Relaxed structures: Pm-3m TiRu(110) on Fm-3m Cu(110)

2 cells of TiRu(110) on 3 of Cu(110), with [1-10] along [1-1-2]; the film is strained by +0.9% and +0.9% in the plane and −0.5% along its normal. The learned potential PET-MAD placed the film on the substrate, for up to three pairs of terminations. DFT then relaxed up to 6 Å on each side of the interface, with the rest of the substrate held and the rest of the film rigid, and the same atoms of each slab alone.

The interface (30 Cu, 12 Ru and 12 Ti atoms), relaxed in r2SCAN+rVV10:
54
Lattice="2.5239 3.5694 0 -5.0479 3.5694 0 0 0 38.4" pbc="T T F"
Cu -1.258 1.783 7.309
Cu -3.782 5.352 7.309
Cu -1.258 5.352 7.309
Cu -5.044 3.568 8.444
Cu -2.52 3.568 8.444
Cu 0.004 3.568 8.444
Cu -1.257 1.785 9.741
Cu -3.781 5.354 9.741
Cu -1.257 5.354 9.741
Cu -5.046 3.569 10.976
Cu -2.523 3.569 10.976
Cu 0.001 3.569 10.976
Cu -1.262 1.785 12.215
Cu 1.262 1.785 12.215
Cu -1.262 5.354 12.215
Cu -0.001 0.004 13.468
Cu -2.524 3.569 13.467
Cu 0 3.565 13.468
Cu -1.266 1.788 14.735
Cu -3.783 5.349 14.733
Cu -1.262 5.354 14.723
Cu -2.523 3.569 15.971
Cu 0.002 3.58 15.962
Cu -2.527 7.126 15.963
Cu -1.225 1.798 17.277
Cu 1.224 1.769 17.269
Cu -1.258 5.354 17.25
Cu -2.524 3.578 18.421
Cu 0.011 3.658 18.422
Cu -2.53 7.039 18.426
Ti -3.775 4.607 20.348
Ru -1.26 5.388 20.343
Ti -1.277 2.619 20.374
Ru 1.263 3.614 20.584
Ru -2.524 3.61 22.51
Ti -0.022 4.495 22.527
Ti -2.5 6.293 22.518
Ru 0.002 1.826 22.581
Ti -1.263 2.711 24.686
Ru 1.264 3.611 24.702
Ti -3.783 4.509 24.683
Ru -1.261 5.395 24.686
Ru 0.002 1.825 26.812
Ru -2.522 3.61 26.812
Ti 0 4.503 26.837
Ti -2.524 6.288 26.837
Ti -1.258 2.717 29.038
Ru 1.265 3.61 28.972
Ti -3.782 4.502 29.038
Ru -1.259 5.395 28.972
Ru 0.007 1.822 30.982
Ru -2.517 3.607 30.982
Ti 0.009 4.505 31.144
Ti -2.515 6.29 31.144

The strained slab of Pm-3m TiRu(110) alone (12 Ru and 12 Ti atoms), relaxed in r2SCAN+rVV10:
24
Lattice="2.5239 3.5694 0 -5.0479 3.5694 0 0 0 24" pbc="T T F"
Ti -1.26 2.715 6.625
Ti -3.784 4.499 6.625
Ru 1.264 3.606 6.768
Ru -1.26 5.391 6.768
Ti 0.001 4.499 8.749
Ti -2.523 6.284 8.749
Ru 0.001 1.822 8.788
Ru -2.523 3.607 8.788
Ti -1.262 2.714 10.92
Ru 1.262 3.607 10.93
Ti -3.785 4.499 10.92
Ru -1.262 5.391 10.93
Ru 0.001 1.821 13.047
Ru -2.523 3.606 13.047
Ti -0.001 4.5 13.072
Ti -2.525 6.284 13.072
Ru 1.264 3.607 15.207
Ru -1.26 5.391 15.207
Ti -1.259 2.713 15.274
Ti -3.783 4.498 15.274
Ru 0.005 1.819 17.218
Ru -2.518 3.603 17.218
Ti 0.007 4.501 17.379
Ti -2.516 6.286 17.379
